Relaxed structures: amorphous SiO2/HfO2 with an oxide layer of 50% Ac and 50% Al

Each slab has the added oxide between SiO2 below and HfO2 above. Learned potentials melted, quenched and relaxed it. DFT then relaxed only its middle, for up to 12 steps.

A slab (Ac4Al4Hf24O108Si24), relaxed in r2SCAN:
164
Lattice="10.5 0 0 0 10.5 0 0 0 29" pbc="T T F"
O 7.79 6.24 5.129
O 10.41 6.859 5.119
O 4.939 6.402 5.181
O 6.233 4.165 5.354
O 9.533 4.225 5.46
O 2.525 7.428 5.504
O 0.733 9.463 5.491
O 2.498 0.951 5.669
Si 6.339 5.727 5.684
Si 9.263 5.832 5.712
O 10.414 1.648 5.776
O 7.831 2.153 5.751
Si 0.988 7.881 5.84
O 5.089 1.95 5.913
Si 1.001 0.464 6.117
Si 6.422 2.822 6.222
Si 9.294 2.764 6.185
Si 3.802 6.824 6.296
Si 3.625 1.691 6.581
O 2.949 3.075 7.068
O 3.467 5.588 7.33
O 6.349 5.993 7.291
O 9.305 6.053 7.336
O 4.55 7.909 7.261
O 0.857 7.606 7.442
O 0.977 0.293 7.723
O 1.061 4.887 7.679
O 3.947 0.714 7.814
O 9.174 3.035 7.809
O 6.599 3.22 7.809
O 7.126 8.416 7.766
Si 2.572 4.368 7.942
Si 5.906 7.375 7.996
Si 0.24 6.236 8.072
O 9.079 9.995 8.454
O 6.504 0.295 8.559
Si 7.905 3.385 8.786
Si 7.565 9.588 8.785
Si 4.959 0.517 9.017
Si 0.072 10.392 9.019
O 2.983 4.214 9.503
O 8.02 4.807 9.6
O 5.633 7.164 9.562
O 0.204 6.351 9.651
O 0.761 9.136 9.817
O 4.4 9.743 9.841
O 4.838 1.807 9.972
O 7.758 2.307 9.992
O 10.473 1.066 10.136
O 7.431 8.95 10.296
Si 6.394 7.797 10.841
Si 3.049 4.45 11.119
Si 8.017 5.209 11.194
Si 0.4 5.981 11.194
Si 1.068 8.896 11.395
Si 4.123 9.498 11.419
O 1.502 4.857 11.504
O 7.183 6.556 11.506
Si 4.651 1.856 11.577
Si 7.591 2.35 11.607
O 3.928 5.669 11.714
O 2.666 8.868 11.671
Si 10.356 1.067 11.791
O 3.65 3.099 11.841
O 9.498 5.492 11.764
O 5.343 8.511 11.855
O 7.541 3.926 12.043
O 0.662 7.405 11.952
O 4.059 0.451 12.153
O 8.778 1.427 12.185
O 6.155 1.868 12.189
O 0.187 9.984 12.205
O 0.817 2.046 12.541
Al 3.81 6.003 13.401
O 4.417 7.427 14.163
O 2.759 4.973 14.271
Ac 0.977 3.037 14.685
O 9.824 4.628 14.708
O 7.429 6.657 14.724
Ac 9.867 7.098 14.659
Al 5.781 6.854 15.198
O 5.2 5.165 15.448
O 0.754 9.041 15.471
Ac 7.812 4.479 15.977
Al 3.486 5.006 15.988
Ac 3.262 8.849 16.149
O 9.85 1.442 16.182
Al 0.454 0.04 16.326
O 2.117 0.724 16.35
O 2.672 3.523 16.509
O 2.563 6.484 16.48
O 9.402 6.417 16.744
O 5.462 7.674 16.712
Hf 2.782 2.009 17.819
O 7.649 2.746 17.989
O 0.006 10.216 18.003
O 4.298 0.354 18.149
O 4.65 2.896 18.062
O 7.409 5.372 18.225
O 7.599 0.216 18.303
Hf 9.357 1.481 18.313
O 4.223 5.504 18.252
O 0.785 2.305 18.357
O 0.633 5.173 18.432
O 7.73 7.859 18.41
Hf 2.299 6.412 18.487
Hf 5.926 6.846 18.524
O 3.422 8.168 18.62
Hf 6.037 1.554 18.675
Hf 9.473 6.752 18.689
O 0.823 7.763 18.757
O 2.678 2.92 19.751
O 9.383 2.954 19.838
Hf 0.772 3.797 19.821
Hf 4.329 4.141 19.787
Hf 7.695 4.122 19.807
Hf 7.648 9.332 19.799
Hf 0.464 9.477 19.815
Hf 4.153 9.611 19.788
O 5.782 8.317 19.889
O 9.403 0.314 20.228
O 6.041 2.934 20.15
O 9.365 8.269 20.182
O 2.313 10.405 20.218
O 5.882 0.287 20.289
O 2.498 5.429 20.288
O 5.91 5.53 20.287
O 9.251 5.486 20.279
O 0.643 4.301 21.935
O 4.141 4.3 21.935
O 7.642 4.301 21.936
O 0.64 9.551 21.936
O 4.142 9.551 21.938
O 7.642 9.551 21.938
O 0.643 1.576 22.131
O 4.145 1.575 22.131
O 7.642 1.575 22.136
O 0.645 6.826 22.128
O 4.142 6.826 22.131
O 7.643 6.824 22.135
Hf 2.392 0.463 22.42
Hf 5.892 0.462 22.425
Hf 9.393 0.461 22.423
Hf 2.393 5.712 22.42
Hf 5.891 5.712 22.42
Hf 9.394 5.712 22.419
Hf 0.644 3.048 23.518
Hf 4.143 3.047 23.518
Hf 7.643 3.047 23.52
Hf 0.644 8.296 23.518
Hf 4.142 8.297 23.521
Hf 7.644 8.296 23.521
O 2.394 1.9 23.945
O 5.892 1.899 23.949
O 9.393 1.899 23.945
O 2.392 4.34 23.891
O 5.889 4.339 23.89
O 9.393 4.338 23.889
O 2.393 7.149 23.947
O 9.396 7.147 23.944
O 5.891 7.15 23.945
O 2.389 9.59 23.89
O 5.892 9.589 23.896
O 9.393 9.586 23.893

A slab (Ac4Al4Hf24O108Si24), relaxed in r2SCAN:
164
Lattice="10.5 0 0 0 10.5 0 0 0 29" pbc="T T F"
O 7.074 5.351 5.125
O 8.519 3.264 5.196
O 4.987 6.878 5.285
O 9.658 9.838 5.317
O 0.181 1.954 5.465
O 0.359 4.674 5.477
O 10.15 7.222 5.488
O 5.812 2.971 5.563
O 3.707 4.437 5.6
O 2.232 6.563 5.555
O 7.643 7.976 5.566
Si 7.146 3.866 5.794
Si 6.57 6.749 5.776
Si 9.993 3.36 5.888
Si 3.713 6.039 5.948
Si 9.18 8.419 5.992
Si 0.029 0.477 6.116
Si 0.732 6.16 6.057
O 3.584 1.677 6.208
Si 4.358 3.107 6.297
O 1.559 10.446 6.325
Si 2.772 0.63 7.167
O 7.267 3.893 7.418
O 6.54 6.491 7.364
O 9.819 3.483 7.499
O 9.779 0.637 7.561
O 3.912 6.239 7.552
O 9.44 8.628 7.612
O 0.684 6.24 7.687
O 3.672 9.899 7.768
O 4.418 3.445 7.867
O 2.139 1.494 8.395
Si 8.556 4.02 8.373
Si 5.299 6.483 8.376
Si 9.726 9.904 8.637
O 8.817 5.601 8.696
Si 10.469 5.757 9.04
O 5.207 8.001 8.995
Si 4.287 9.345 9.168
Si 4.294 4.029 9.377
O 0.716 10.022 9.359
O 5.401 5.282 9.495
O 5.008 0.211 9.707
O 8.475 3.094 9.694
O 0.287 4.274 9.656
Si 1.455 0.921 9.771
O 8.684 9.732 9.832
O 2.935 4.767 9.892
O 0.831 6.58 10.172
O 3.144 8.963 10.241
O 0.287 1.838 10.399
O 4.64 2.815 10.404
Si 9.914 3.161 10.465
O 2.693 1.04 10.829
Si 4.323 1.242 10.776
Si 2.069 5.755 10.883
Si 8.588 9.524 11.477
O 3.104 6.801 11.584
O 6.972 9.604 11.681
Si 3.113 8.467 11.811
O 9.597 3.741 11.931
O 9.085 8.016 11.973
O 1.541 4.856 12.122
O 4.942 0.814 12.193
O 9.483 0.066 12.256
O 4.657 8.66 12.392
Si 5.715 9.923 12.646
Ac 5.569 5.808 12.709
O 1.98 9.036 12.735
Si 0.15 4.52 12.901
O 9.993 5.922 13.412
Si 8.94 7.224 13.411
O 7.457 6.711 13.58
O 6.389 3.999 13.941
O 0.523 3.523 14.083
O 6.163 10.044 14.138
Ac 0.355 10.397 14.137
O 4.304 5.575 14.681
O 9.369 8.19 14.673
O 8.774 0.905 14.927
Al 7.156 0.32 15.316
Ac 8.47 3.295 15.341
Al 5.398 4.318 15.361
Ac 2.121 4.684 15.617
O 6.417 1.749 15.976
O 4.08 3.301 16.017
Al 8.995 8.739 16.353
O 10.461 4.436 16.524
O 7.399 9.525 16.516
O 3.692 0.522 16.644
O 6.703 4.52 16.558
O 0.028 9.582 16.573
Al 4.874 1.84 16.793
O 8.717 3.073 18.14
O 8.876 8.207 18.058
O 1.891 5.73 18.247
O 5.533 0.58 18.311
O 5.068 3.033 18.295
O 1.923 3.268 18.303
Hf 3.545 10.032 18.311
O 1.671 0.562 18.403
O 8.739 5.585 18.428
O 8.814 0.279 18.546
Hf 7.046 4.406 18.523
Hf 10.451 4.36 18.47
O 5.246 5.609 18.494
Hf 0.16 9.714 18.62
Hf 7.045 9.676 18.588
O 2.134 8.558 18.672
O 5.015 8.58 18.703
Hf 3.551 4.398 18.865
Hf 8.776 1.808 19.843
Hf 1.673 6.986 19.825
Hf 8.826 7.037 19.806
Hf 5.345 1.817 19.941
Hf 1.749 1.895 19.882
Hf 5.44 7.014 19.886
O 7.026 2.987 20.046
O 10.493 2.958 19.998
O 0.006 8.21 20.027
O 7.159 8.213 19.993
O 3.596 0.48 20.206
O 3.542 3.097 20.34
O 0.08 5.69 20.252
O 7.049 5.721 20.321
O 3.519 6.002 20.327
O 7.008 0.447 20.358
O 0.078 0.483 20.374
O 1.797 1.646 21.999
O 5.302 1.643 21.999
O 8.799 1.646 22.002
O 1.796 6.897 22.001
O 5.301 6.893 21.996
O 8.802 6.894 21.996
O 1.8 4.367 22.196
O 5.3 4.366 22.189
O 8.801 4.366 22.198
O 1.799 9.619 22.198
O 5.301 9.615 22.192
O 8.799 9.617 22.193
Hf 0.048 0.233 22.485
Hf 3.55 0.231 22.482
Hf 7.05 0.233 22.483
Hf 0.05 5.482 22.485
Hf 3.55 5.481 22.48
Hf 7.051 5.481 22.479
Hf 1.8 2.895 23.585
Hf 5.3 2.895 23.582
Hf 8.799 2.895 23.589
Hf 1.799 8.145 23.586
Hf 5.3 8.143 23.582
Hf 8.799 8.144 23.582
O 0.049 1.6 23.96
O 3.549 1.598 23.954
O 7.05 1.6 23.959
O 0.05 4.043 24.012
O 3.551 4.04 24.007
O 7.046 4.043 24.009
O 0.048 6.85 23.959
O 3.552 6.848 23.955
O 7.051 6.849 23.952
O 0.047 9.293 24.01
O 3.551 9.29 24.009
O 7.048 9.291 24.009

A slab (Ac4Al4Hf24O108Si24), relaxed in r2SCAN:
164
Lattice="10.5 0 0 0 10.5 0 0 0 29" pbc="T T F"
O 1.726 0.815 5.233
O 8.563 4.352 5.287
O 4.494 1.259 5.432
O 8.873 7.211 5.366
O 9.904 9.843 5.354
O 7.326 1.817 5.557
O 9.898 2.016 5.591
O 2.766 3.223 5.614
O 5.592 3.574 5.838
Si 0.227 0.651 5.895
Si 2.967 1.622 5.925
Si 8.208 5.837 5.942
O 6.58 5.995 5.895
Si 8.563 2.838 5.972
Si 5.797 2.002 6.1
O 1.761 5.754 6.119
Si 9.53 8.482 6.182
Si 2.728 4.519 6.568
Si 5.654 4.928 6.703
O 0.451 7.987 6.736
O 4.114 5.325 6.829
Si 1.43 6.865 7.27
O 8.553 8.902 7.395
O 0.432 0.506 7.511
O 2.876 1.287 7.519
O 8.64 5.703 7.513
O 8.455 3.114 7.586
O 5.712 1.647 7.671
O 2.737 7.598 7.9
O 2.188 3.916 7.983
O 6.353 4.644 8.15
Si 7.969 4.474 8.36
Si 1.719 0.686 8.494
O 0.811 6.047 8.522
O 6.681 10.021 8.813
Si 8.082 9.222 8.892
Si 6.057 0.996 9.107
O 2.088 9.759 9.125
Si 1.388 4.657 9.194
Si 2.872 8.373 9.319
O 1.764 1.662 9.746
O 9.008 10.326 9.667
O 8.039 7.905 9.8
O 4.406 8.533 9.792
O 6.917 2.179 9.87
O 8.105 4.895 9.911
O 0.326 3.674 10.007
O 4.974 0.514 10.229
O 2.459 5.035 10.353
O 2.157 7.636 10.57
Si 0.835 2.337 10.85
Si 4.939 9.527 10.979
Si 9.044 0.2 11.247
O 10.337 1.149 11.336
Si 7.481 5.21 11.377
Si 2.249 6.223 11.418
Si 7.832 8.129 11.408
Si 6.974 2.36 11.505
O 6.397 8.917 11.499
O 5.898 5.46 11.695
O 7.855 1.053 11.944
O 8.092 6.62 11.983
O 8.979 9.204 11.971
O 7.785 3.732 12.051
O 5.579 2.426 12.217
O 1.699 2.634 12.197
O 3.958 9.728 12.242
O 1.028 6.36 12.405
O 3.566 6.352 12.396
Si 5.036 5.973 12.999
Ac 1.801 8.318 13.522
Ac 4.128 1.341 13.618
O 9.931 2.687 13.613
Si 0.983 2.554 13.706
O 5.588 7.348 13.652
O 4.956 4.91 14.232
O 1.502 1.1 14.367
O 1.79 3.619 14.604
Ac 7.982 3.141 14.83
O 6.118 1.415 14.898
Al 5.304 8.46 14.928
O 3.867 9.53 15.064
O 1.225 6.69 15.277
O 0.523 9.19 15.438
O 6.687 9.293 15.643
O 9.705 4.692 15.931
O 7.153 5.224 15.97
Hf 1.258 4.839 16.067
Hf 0.699 0.46 16.164
Hf 5.079 5.505 16.202
O 9.553 1.54 16.277
O 4.7 7.484 16.314
Al 6.395 0.608 16.398
Al 0.469 7.709 16.535
O 9.138 7.703 16.605
O 3.211 4.899 16.652
Al 7.634 8.551 16.966
Hf 8.635 5.735 17.198
Hf 3.662 9.302 17.162
O 7.181 2.145 17.268
O 4.979 0.354 17.381
O 2.03 8.109 17.432
O 2.208 0.315 17.526
O 1.077 3.496 17.74
O 5.523 4.297 17.794
O 0.383 6.283 17.838
O 6.984 7.14 17.822
O 7.436 10.135 17.805
O 10.222 10.185 17.993
Hf 8.771 1.17 18.136
O 8.776 4.141 18.63
Ac 3.386 3.567 18.8
O 4.59 8.94 18.946
Hf 6.675 3.396 19.128
O 3.882 6.38 19.08
Hf 1.973 6.984 19.137
Hf 5.846 0.074 19.358
Hf 1.084 0.187 19.413
O 5.138 2.032 19.421
Hf 0.087 3.714 19.42
O 10.128 1.777 19.486
Hf 5.771 7.138 19.473
O 7.507 1.553 19.829
O 1.627 5.101 19.922
O 6.78 5.332 19.929
O 1.798 8.842 19.933
O 2.079 1.806 19.955
O 6.886 8.816 19.999
O 0.571 0.038 21.555
O 5.82 0.039 21.561
O 0.574 3.538 21.553
O 5.823 3.538 21.56
O 0.572 7.04 21.555
O 5.821 7.041 21.56
O 3.099 0.039 21.754
O 8.348 0.04 21.757
O 3.102 3.539 21.753
O 8.351 3.54 21.757
O 3.1 7.039 21.754
O 8.349 7.042 21.758
Hf 1.988 1.79 22.038
Hf 7.237 1.79 22.045
Hf 1.989 5.287 22.038
Hf 7.239 5.29 22.044
Hf 1.987 8.789 22.038
Hf 7.236 8.79 22.047
Hf 4.571 0.039 23.145
Hf 9.825 0.039 23.141
Hf 4.574 3.538 23.144
Hf 9.826 3.539 23.142
Hf 4.572 7.038 23.144
Hf 9.825 7.04 23.141
O 0.62 1.79 23.509
O 5.868 1.789 23.517
O 0.62 5.287 23.509
O 5.869 5.288 23.514
O 0.62 8.79 23.512
O 5.867 8.789 23.519
O 3.427 1.79 23.567
O 8.679 1.79 23.57
O 3.428 5.289 23.568
O 8.681 5.292 23.569
O 3.427 8.789 23.566
O 8.68 8.791 23.57

A slab (Ac4Al4Hf24O108Si24), relaxed in r2SCAN:
164
Lattice="10.5 0 0 0 10.5 0 0 0 29" pbc="T T F"
O 9.453 1.031 5.288
O 2.692 1.472 5.301
O 0.976 9.902 5.28
O 3.265 4.152 5.523
O 4.354 6.725 5.546
O 9.105 8.671 5.487
O 3.424 9.337 5.473
O 8.498 3.562 5.67
Si 9.963 10.041 5.8
O 0.69 3.065 5.918
Si 2.359 10.477 5.895
O 5.934 4.643 5.958
O 8.193 6.123 6.013
Si 9.647 2.476 6.083
Si 2.338 2.895 6.051
Si 4.397 5.188 6.161
Si 4.208 8.184 6.293
Si 7.524 4.675 6.398
Si 8.807 7.499 6.62
O 5.645 8.907 6.572
O 9.979 10.101 7.422
O 2.252 0.192 7.527
O 10.143 7.243 7.483
O 9.347 2.107 7.646
O 2.799 2.696 7.607
O 3.351 7.867 7.646
O 3.961 5.355 7.729
O 7.769 8.031 7.727
O 7.481 0.161 7.774
Si 6.704 9.219 7.757
O 7.533 4.379 7.984
Si 9.003 0.622 8.203
Si 2.952 1.328 8.472
Si 3.072 6.487 8.482
O 1.5 6.109 8.615
O 4.458 0.77 8.736
Si 0.036 6.68 8.926
O 5.91 9.077 9.145
O 9.402 5.631 9.373
Si 8.175 4.594 9.475
O 8.957 0.477 9.824
O 3.895 6.717 9.838
O 2.4 1.89 9.917
Si 5.137 10.297 9.86
O 0.249 7.71 10.123
O 8.828 3.301 10.213
O 7.045 5.107 10.553
O 6.084 0.702 10.74
O 2.757 4.635 10.823
O 3.971 9.554 10.757
Si 2.345 3.038 11.105
Si 3.598 5.957 11.2
Si 8.808 0.224 11.44
O 0.764 3.288 11.375
Si 9.708 3.047 11.549
Si 0.277 8.328 11.609
O 9.537 9.327 11.659
O 1.593 9.258 11.759
Si 6.353 4.767 11.98
O 4.893 5.448 12.027
Si 3.142 8.852 11.963
O 9.491 1.55 12.072
O 3.043 7.182 12.118
O 3.241 2.617 12.351
O 6.408 3.327 12.609
O 9.223 4.07 12.742
O 7.695 10.467 12.677
O 0.154 7.253 12.796
Ac 5.179 1.062 12.889
O 7.108 5.688 13.279
O 3.768 9.429 13.309
Si 8.363 4.73 13.885
Si 7.938 9.784 14.173
O 6.71 8.734 14.254
Al 10.133 7.381 14.443
Ac 3.631 4.389 14.534
Al 6.331 7.066 14.546
O 9.308 8.978 14.553
O 9.155 5.878 14.744
O 4.352 2.184 14.808
O 4.683 6.675 14.766
O 7.907 0.604 15.178
O 7.942 3.829 15.227
O 1.972 0.087 15.419
Ac 3.156 8.441 15.473
O 0.818 7.273 15.713
O 1.976 3.217 15.944
Al 8.104 2.146 16.035
O 7.066 6.635 16.083
Hf 3.189 1.436 16.161
O 4.544 10.256 16.304
Al 8.275 5.355 16.381
O 4.959 4.205 16.484
O 9.746 2.243 16.629
Ac 10.473 10.287 16.659
O 9.747 5.192 17.358
O 7.152 2.001 17.552
Hf 0.722 3.374 17.559
O 9.485 8.224 17.554
O 1.706 8.627 17.745
O 1.74 1.562 17.826
O 1.779 5.205 17.772
Hf 0.515 6.915 17.848
O 4.486 1.717 17.867
O 7.27 4.99 17.858
Hf 6.048 6.904 17.943
O 6.965 8.81 17.86
O 4.484 8.27 18.128
Hf 5.491 10.229 18.056
Hf 5.589 3.54 18.152
O 4.739 5.618 18.713
O 9.339 0.026 18.96
O 9.563 3.271 19.193
Hf 8.466 8.662 19.226
Hf 3.01 1.635 19.412
Hf 8.256 1.668 19.351
Hf 8.594 5.029 19.417
Hf 2.962 5.05 19.405
Hf 2.836 8.817 19.373
O 9.682 6.766 19.53
O 4.168 10.379 19.535
O 4.157 3.377 19.616
O 1.669 3.4 19.714
O 7.06 6.935 19.701
O 6.884 0.089 19.775
O 1.957 6.922 19.762
O 7.021 3.421 19.861
O 1.713 10.419 19.901
O 2.892 1.672 21.471
O 8.142 1.671 21.472
O 2.891 5.166 21.469
O 8.141 5.168 21.474
O 2.89 8.671 21.466
O 8.139 8.669 21.471
O 0.363 1.675 21.667
O 5.613 1.667 21.66
O 0.362 5.17 21.665
O 5.613 5.164 21.665
O 0.362 8.671 21.667
O 5.612 8.665 21.663
Hf 1.481 3.422 21.955
Hf 6.731 3.416 21.953
Hf 1.476 6.92 21.95
Hf 6.727 6.916 21.954
Hf 1.478 10.422 21.953
Hf 6.729 10.417 21.953
Hf 4.145 1.666 23.054
Hf 9.394 1.671 23.058
Hf 4.142 5.164 23.055
Hf 9.393 5.168 23.058
Hf 4.14 8.665 23.052
Hf 9.39 8.669 23.057
O 2.85 3.42 23.43
O 8.099 3.42 23.43
O 2.846 6.921 23.422
O 8.096 6.922 23.429
O 2.848 10.417 23.426
O 8.097 10.42 23.429
O 0.042 3.422 23.483
O 5.292 3.413 23.479
O 0.038 6.918 23.479
O 5.287 6.914 23.478
O 0.039 10.421 23.478
O 5.289 10.416 23.476

A slab (Ac4Al4Hf24O108Si24), relaxed in r2SCAN:
164
Lattice="10.5 0 0 0 10.5 0 0 0 29" pbc="T T F"
O 9.097 1.572 5.1
O 8.231 4.339 5.189
O 7.171 6.848 5.19
O 8.261 9.441 5.246
O 0.413 10.182 5.489
Si 9.341 0.075 5.751
O 3.192 10.084 5.841
Si 8.939 3.014 5.892
O 5.529 4.785 5.861
Si 7.1 5.345 5.87
Si 7.196 8.347 5.878
O 5.653 8.899 5.896
O 5.599 0.946 6.074
O 2.897 3.779 6.313
O 10.487 3.394 6.403
Si 4.717 10.113 6.461
Si 1.708 10.411 6.473
O 1.726 1.472 6.912
O 7.702 2.66 6.916
Si 4.393 4.19 6.919
Si 1.526 3.075 6.977
Si 6.295 1.896 7.213
O 9.164 0.213 7.369
O 7.541 5.536 7.43
O 7.702 8.119 7.407
O 5.116 2.912 7.615
O 1.435 9.415 7.729
O 4.487 10.1 8.07
O 4.138 5.215 8.152
O 6.744 0.899 8.404
Si 7.386 6.855 8.374
O 1.603 3.578 8.51
Si 2.941 9.445 8.617
Si 8.28 0.438 8.689
O 5.848 6.997 8.873
O 3.405 7.948 8.931
O 8.167 9.527 9.527
O 8.889 1.507 9.728
O 8.378 6.944 9.658
Si 4.442 4.97 9.769
Si 4.715 7.645 9.837
O 2.56 10.155 9.971
Si 1.831 3.482 10.104
O 5.941 4.388 10.11
O 3.335 3.998 10.372
Si 8.568 8.321 10.502
O 1.87 1.984 10.672
O 4.298 6.335 10.674
O 5.187 8.943 10.705
O 0.692 4.234 10.924
Si 2.511 0.638 11.23
O 9.912 8.563 11.244
O 6.966 0.519 11.328
Si 8.294 1.53 11.257
O 7.83 3.084 11.532
Si 6.623 4.175 11.57
O 7.353 8.277 11.778
Si 6.211 9.657 11.755
O 3.907 0.653 12.011
O 7.177 5.606 12.168
O 1.381 0.088 12.27
O 9.401 1.015 12.257
Al 0.447 9.124 12.48
O 5.493 3.567 12.55
Al 0.317 4.455 12.566
O 1.551 7.822 12.69
O 10.091 5.962 13.037
Si 7.047 6.964 13.04
O 5.867 9.758 13.311
O 1.905 5.205 13.367
Si 0.984 6.619 13.537
O 5.502 7.13 13.541
O 10.106 3.225 13.578
Hf 0.275 1.235 13.83
Hf 4.08 0.314 13.998
Si 5.578 3.197 14.127
O 10.412 9.685 14.115
O 2.477 1.589 14.176
O 7.995 7.33 14.251
O 3.532 8.861 14.37
O 5.492 1.63 14.524
Al 8.633 2.986 14.648
O 7.029 3.703 14.666
O 8.823 1.272 14.84
O 4.239 3.845 14.776
Al 2.931 5.014 14.797
Si 4.619 7.739 14.795
O 0.953 6.949 15.116
Ac 7.779 9.648 15.221
O 3.801 6.443 15.37
O 0.777 1.482 15.866
O 9.303 3.522 16.142
O 2.017 4.235 16.054
O 5.482 8.336 16.076
Ac 1.407 9.214 16.062
O 3.628 0.282 16.227
Hf 2.793 2.358 16.189
Ac 9.757 5.842 16.47
O 9.218 8.533 16.805
O 4.537 3.058 17.286
O 6.336 0.387 17.478
Hf 10.137 2.22 17.452
Ac 4.846 5.692 17.632
Hf 6.32 2.461 17.805
O 7.112 4.355 17.895
O 0.94 7.462 17.878
Hf 4.68 9.662 17.853
O 0.219 0.072 17.996
O 1.849 2.36 18.042
O 8.361 1.706 18.269
O 3.701 7.896 18.265
O 10.255 4.113 18.355
Hf 9.725 8.417 18.701
O 8.728 6.598 18.809
O 3.318 0.1 18.87
O 2.959 5.366 18.994
Hf 1.543 0.542 19.415
Hf 1.446 4.052 19.391
Hf 2.153 7.252 19.439
Hf 7.281 0.314 19.504
Hf 7.794 5.05 19.592
O 5.776 9.511 19.648
O 6.122 2.175 19.73
O 8.664 9.542 19.826
O 6.046 5.761 19.873
O 0.938 9.072 19.93
O 0.564 2.247 20.026
O 0.706 5.86 20.019
O 1.931 0.535 21.563
O 7.183 0.543 21.57
O 1.933 4.039 21.565
O 7.184 4.033 21.57
O 1.933 7.537 21.569
O 7.182 7.537 21.569
O 4.655 0.539 21.759
O 9.904 0.537 21.759
O 4.655 4.037 21.763
O 9.906 4.039 21.761
O 4.656 7.537 21.764
O 9.904 7.538 21.762
Hf 0.52 2.288 22.045
Hf 0.52 9.288 22.049
Hf 5.773 2.288 22.055
Hf 0.521 5.789 22.051
Hf 5.77 5.787 22.053
Hf 5.77 9.289 22.05
Hf 3.184 0.536 23.149
Hf 8.436 0.537 23.154
Hf 3.183 4.035 23.151
Hf 8.436 4.036 23.154
Hf 3.185 7.536 23.152
Hf 8.435 7.537 23.153
O 1.89 2.288 23.518
O 7.141 2.29 23.533
O 1.89 5.788 23.526
O 7.141 5.789 23.526
O 1.89 9.291 23.524
O 7.14 9.291 23.524
O 4.331 2.285 23.577
O 9.584 2.286 23.574
O 4.331 5.786 23.577
O 9.582 5.787 23.577
O 4.331 9.287 23.575
O 9.582 9.288 23.577

A slab (Ac4Al4Hf24O108Si24), relaxed in r2SCAN:
164
Lattice="10.5 0 0 0 10.5 0 0 0 29" pbc="T T F"
O 8.393 4.509 5.22
O 8.244 7.063 5.21
O 7.973 9.884 5.295
O 0.347 5.81 5.431
O 7.394 2.097 5.562
O 5.726 4.216 5.695
O 3.001 4.612 5.724
Si 9.213 5.822 5.747
O 9.852 1.128 5.898
Si 7.237 3.66 5.999
Si 8.248 0.815 6.071
O 0.649 3.451 6.142
Si 8.273 8.459 6.052
Si 1.443 4.853 6.235
O 4.195 2.248 6.332
Si 4.308 3.884 6.419
O 9.821 8.393 6.488
Si 0.405 1.994 6.779
O 1.873 1.411 7.029
O 1.326 9.439 7.299
Si 3.43 1.327 7.419
O 9.158 5.789 7.373
O 7.431 8.527 7.467
O 3.8 10.243 7.524
O 7.784 0.582 7.625
O 7.485 3.846 7.612
O 1.698 5.361 7.765
Si 0.031 8.687 7.891
O 4.382 4.26 8.023
O 3.086 7.684 8.086
Si 2.68 9.255 8.146
O 10.147 2.132 8.174
Si 8.338 4.94 8.47
Si 7.905 9.722 8.506
Si 1.965 6.646 8.704
O 0.535 7.417 8.761
O 9.495 9.501 8.835
O 3.798 1.893 8.891
Si 4.309 3.362 9.396
O 7.316 5.866 9.358
O 9.236 4.127 9.541
Si 9.994 2.659 9.648
O 2.218 9.652 9.688
O 7.034 9.672 9.847
O 0.995 2.935 10.161
O 2.438 6.473 10.232
O 5.708 3.212 10.276
O 9.315 1.416 10.373
O 3.278 4.108 10.374
O 5.049 6.686 10.586
Si 6.605 6.282 10.732
Si 1.894 3.785 11.199
Si 3.591 6.903 11.277
Si 2.039 9.361 11.273
O 7.401 7.526 11.44
Si 7.164 9.182 11.385
O 3.389 8.484 11.649
Si 6.533 3.406 11.675
O 8.066 2.952 11.852
O 6.637 5.076 11.881
Al 8.914 1.314 12.037
O 0.985 4.818 11.981
O 0.804 8.634 11.963
O 2.205 0.284 12.099
O 8.446 9.928 12.104
O 5.88 9.489 12.246
O 2.486 2.734 12.296
O 3.511 6.084 12.677
O 10.491 1.74 12.82
Si 1.575 1.571 12.934
O 5.848 2.534 12.909
Ac 4.33 0.115 13.607
Ac 9.733 4.31 13.587
Al 0.818 8.505 13.733
O 8.127 1.164 13.759
Al 8.437 9.886 13.963
Si 6.927 2.248 14.223
Si 2.794 6.169 14.165
Ac 6.588 6.693 14.256
O 1.262 6.79 14.257
O 2.112 1.638 14.473
O 9.873 9.116 14.455
O 2.221 9.295 14.457
O 7.592 3.622 14.596
O 8.823 6.212 14.746
O 2.738 4.679 14.819
O 7.071 9.23 14.83
O 3.754 7.173 15.003
O 6.024 1.335 15.196
Hf 2.202 3.127 15.879
O 0.195 3.536 15.917
O 5.78 5.43 15.901
O 4.393 9.856 15.906
Hf 2.898 8.636 16.228
Hf 6.299 10.137 16.5
Ac 10.22 6.515 16.624
O 3.403 2.049 17.11
O 0.999 8.687 17.053
O 8.122 0.066 17.429
O 6.199 8.225 17.377
O 0.693 1.214 17.51
Hf 5.305 6.069 17.604
O 3.501 7.133 17.63
O 1.776 4.239 17.739
O 5.784 1.099 17.973
Hf 10.435 3.142 17.979
O 9.053 8.041 18.028
Hf 10.027 9.834 18.033
Al 4.822 2.6 18.344
O 4.403 4.399 18.324
O 7.163 5.828 18.445
O 9.628 4.901 18.459
O 3.33 9.724 18.471
Hf 2.36 0.968 18.677
O 8.642 2.529 18.751
Hf 7.314 8.081 19.094
Hf 7.35 0.946 19.277
O 3.474 2.433 19.545
Hf 2.651 4.322 19.548
Hf 7.941 4.35 19.497
Hf 3.521 7.961 19.45
O 6.264 2.928 19.606
O 5.288 7.001 19.609
O 0.987 10.163 19.551
O 8.918 10.074 19.747
O 1.011 2.876 19.779
O 2.162 6.518 19.989
O 6.338 9.664 20.021
O 7.613 7.053 20.817
O 9.945 8.095 21.049
O 9.259 4.173 21.112
O 4.198 4.598 21.296
O 6.829 1.216 21.405
O 9.536 1.321 21.434
O 6.726 4.663 21.415
O 4.265 8.068 21.42
Hf 0.123 10.128 21.37
O 4.215 1.218 21.456
O 1.444 4.691 21.639
Hf 0.774 6.687 21.622
Hf 5.705 2.945 21.792
Hf 5.811 6.478 21.822
Hf 0.373 2.889 21.899
O 1.516 1.032 21.963
Hf 5.612 10.157 22.134
O 1.537 8.635 22.169
Hf 8.387 7.899 22.493
O 6.411 8.426 22.623
Hf 8.298 4.591 22.817
O 9.69 6.324 22.829
Hf 2.992 4.694 22.941
O 9.126 9.799 22.932
Hf 8.166 1.278 22.97
Hf 3.091 1.414 23.102
Hf 3.232 8.04 23.078
O 4.338 3.015 23.332
O 7.059 3.03 23.3
O 4.417 6.306 23.341
O 7.26 6.265 23.319
O 1.962 6.449 23.383
O 9.534 2.948 23.451
O 1.861 3.024 23.504
O 3.793 9.995 23.527
O 6.549 0.335 23.709
